Relaxed surfaces of Zr3GeN (Cmcm)

Miller indices refer to the conventional cell with roughly a = 3.5 Å, b = 11.2 Å, c = 8.6 Å. A slab's termination, or an adsorbate's site, needn't be the most stable one. Unless it was free, the lattice is the bulk crystal's, which may come from another functional.

A (001) slab (4 Ge, 4 N and 12 Zr atoms), relaxed in r2SCAN with the first 10 atoms held:
20
Lattice="3.5007 0 0 1.7504 5.5848 0 0 0 30.5643" pbc="T T F"
Zr 1.75 1.446 11.819
N 0 0 12.268
Zr 3.501 4.139 12.717
Zr 3.501 0.651 14.427
Ge 1.75 2.764 14.427
Zr 3.501 4.139 16.137
N 0 0 16.586
Zr 1.75 1.446 17.035
Ge 3.501 2.821 18.746
Zr 1.75 4.933 18.746
Zr 3.501 4.109 7.603
N 1.75 5.492 7.881
Zr 1.75 1.379 8.369
Ge 3.501 2.767 10.08
Zr 1.75 4.906 10.126
Zr 1.75 1.432 20.443
N 3.501 0.009 20.897
Zr 3.501 4.103 21.377
Zr 3.501 0.658 22.945
Ge 1.75 2.763 23.087

A (010) slab (12 Ge, 12 N and 36 Zr atoms), relaxed in r2SCAN:
60
Lattice="7.0015 0 0 0 8.6373 0 0 0 31.811" pbc="T T F"
Ge 0.015 6.478 7.66
Ge 1.786 2.159 7.829
Zr 1.719 4.762 8.892
Zr 5.273 4.844 8.948
Zr 5.273 8.112 8.948
Zr 1.719 8.194 8.892
Zr 3.533 2.159 9.834
Zr 6.964 2.159 9.811
N 0.008 0.003 10.288
N 0.008 4.316 10.288
N 3.493 4.338 10.288
N 3.493 8.618 10.288
Zr 0.008 6.478 10.987
Zr 3.492 6.478 10.974
Zr 1.749 0.433 11.788
Zr 5.254 0.428 11.79
Zr 1.749 3.886 11.788
Zr 5.254 3.891 11.79
Ge 0.001 2.159 13.132
Ge 3.502 2.159 13.124
Ge 1.751 6.478 13.106
Ge 5.251 6.478 13.098
Zr 0 4.778 14.458
Zr 3.5 4.777 14.461
Zr 0 8.178 14.458
Zr 3.5 8.179 14.461
Zr 1.753 2.159 15.253
Zr 5.25 2.159 15.255
N 1.75 0 15.905
N 5.251 0 15.905
N 1.75 4.319 15.905
N 5.251 4.319 15.905
Zr 1.748 6.478 16.558
Zr 5.253 6.478 16.556
Zr 0.001 0.458 17.35
Zr 0.001 3.861 17.35
Zr 3.501 0.459 17.353
Zr 3.501 3.86 17.353
Ge 1.75 2.159 18.705
Ge 5.251 2.159 18.713
Ge 3.5 6.478 18.679
Ge 7.001 6.478 18.687
Zr 5.248 4.746 20.021
Zr 1.752 4.751 20.023
Zr 1.752 8.205 20.023
Zr 5.248 8.21 20.021
Zr 0.009 2.159 20.837
Zr 3.492 2.159 20.824
N 0.008 0.02 21.523
N 0.008 4.299 21.523
N 3.493 4.322 21.523
N 3.493 8.634 21.523
Zr 3.538 6.478 22
Zr 6.969 6.478 21.977
Zr 1.782 0.443 22.919
Zr 5.229 0.525 22.862
Zr 5.229 3.793 22.862
Zr 1.782 3.875 22.919
Ge 1.715 6.478 23.982
Ge 3.485 2.159 24.151

A (023) slab (8 Ge, 8 N and 24 Zr atoms), relaxed in r2SCAN with the first 18 atoms held:
40
Lattice="3.5007 0 0 1.7504 18.8497 0 0 0 24.5835" pbc="T T F"
Zr 1.75 14.482 10.345
Zr 1.75 18.365 10.423
Zr 1.75 9.028 10.468
N 1.75 1.006 10.686
Zr 3.501 2.497 10.949
Zr 3.501 11.834 10.904
Zr 3.501 6.381 11.027
Ge 3.501 16.359 11.313
N 1.75 12.913 11.965
Ge 3.501 9.467 12.618
Zr 1.75 0.596 12.904
Zr 1.75 4.48 12.982
Zr 3.501 13.992 13.027
N 3.501 5.97 13.245
Zr 1.75 7.461 13.508
Zr 1.75 16.798 13.463
Zr 1.75 11.345 13.586
Ge 3.501 2.474 13.872
Ge 1.75 18.453 7.591
Zr 3.501 4.143 7.905
Zr 3.501 9.461 7.914
Zr 3.501 13.437 8.001
N 1.75 14.818 8.037
Zr 3.501 16.402 8.343
Zr 1.75 6.795 8.39
Zr 1.75 1.477 8.502
Ge 1.75 11.371 8.782
N 3.501 7.933 9.388
Ge 1.75 4.459 10.021
N 3.501 17.903 14.535
Ge 1.75 14.462 15.136
Zr 3.501 5.565 15.538
Zr 3.501 0.069 15.592
Zr 3.501 9.469 15.571
N 1.75 11.054 15.892
Zr 3.501 12.419 15.931
Zr 3.501 16.339 16.024
Zr 1.75 2.971 16.124
Ge 1.75 7.488 16.33
N 3.501 3.856 16.731
